Relaxed point defects in LiTi7N8 (Pmmm)

Each is one defect in a periodic cell, named by the atoms that it adds and removes. Nearby atoms may have rearranged, and its site needn't be the most stable one. Unless it was free, the lattice is the bulk crystal's, which may come from another functional.

One N vacancy (Li6N47Ti42), relaxed in r2SCAN:
95
Lattice="5.9669 -8.4171 0 5.9669 8.4171 0 -5.9669 0 8.9487" pbc="T T T"
N 5.975 -6.312 0.012
N 2.979 -2.093 0.003
N 5.965 -2.113 -0.001
Li 5.978 0 0.008
Ti 8.944 0 0.004
N 2.979 2.093 0.003
N 5.965 2.113 -0.001
N 5.975 6.312 0.012
Ti 4.499 -6.418 1.491
N 4.483 -4.207 1.491
N 7.456 -4.196 1.491
Ti 1.459 -2.195 1.491
Ti 4.484 -2.005 1.491
Ti 7.431 -2.047 1.491
N 4.403 0 1.491
N 7.529 0 1.491
N 10.408 0 1.491
Ti 4.484 2.005 1.491
Ti 7.431 2.047 1.491
Ti 1.459 2.195 1.491
N 4.483 4.207 1.491
N 7.456 4.196 1.491
Ti 4.499 6.418 1.491
N 2.984 -6.325 2.987
Ti 2.99 -4.202 2.992
Ti 5.958 -4.203 2.994
N 0.008 -2.105 2.971
N 2.979 -2.093 2.98
N 5.965 -2.113 2.984
Ti 3.035 0 3.024
Li 5.978 0 2.975
Ti 8.944 0 2.979
N 0.008 2.105 2.971
N 2.979 2.093 2.98
N 5.965 2.113 2.984
Ti 2.99 4.202 2.992
Ti 5.958 4.203 2.994
N 2.984 6.325 2.987
Li -0.056 0 3.053
N 1.545 0 4.448
N 1.484 -4.21 4.476
N 4.483 -4.214 4.482
Ti -1.463 -2.027 4.474
Ti 1.47 -1.998 4.459
Ti 4.494 -2.037 4.462
Ti 7.436 -2.001 4.481
N -1.554 0 4.479
N 4.412 0 4.463
N 7.508 0 4.478
Ti -1.463 2.027 4.474
Ti 1.47 1.998 4.459
Ti 4.494 2.037 4.462
Ti 7.436 2.001 4.481
N 1.484 4.21 4.476
N 4.483 4.214 4.482
N 2.979 -6.319 5.967
Ti 0.006 -4.209 5.966
Ti 2.986 -4.209 5.966
N 0.003 -2.119 5.963
N 2.979 -2.099 5.964
N 5.97 -2.119 5.969
Ti -2.97 0 5.958
Li -0.008 0 5.971
Ti 2.996 0 5.974
Li 5.959 0 5.96
N 0.003 2.119 5.963
N 2.979 2.099 5.964
N 5.97 2.119 5.969
Ti 0.006 4.209 5.966
Ti 2.986 4.209 5.966
N 2.979 6.319 5.967
N -1.483 -4.214 7.45
N -1.483 4.214 7.45
Ti 1.47 -6.419 7.472
N 1.484 -4.207 7.456
Ti -1.473 -2.037 7.469
Ti 1.469 -2.001 7.45
Ti 4.504 -2.027 7.458
N -4.422 0 7.484
N -1.555 0 7.469
N 1.541 0 7.453
N 4.413 0 7.453
Ti -1.473 2.037 7.469
Ti 1.469 2.001 7.45
Ti 4.504 2.027 7.458
N 1.484 4.207 7.456
Ti 1.47 6.419 7.472
Ti -2.977 -4.202 8.939
Ti -0.009 -4.203 8.938
N 2.984 -2.092 8.945
Ti -2.932 0 8.907
Li 5.911 0 8.879
N 2.984 2.092 8.945
Ti -2.977 4.202 8.939
Ti -0.009 4.203 8.938
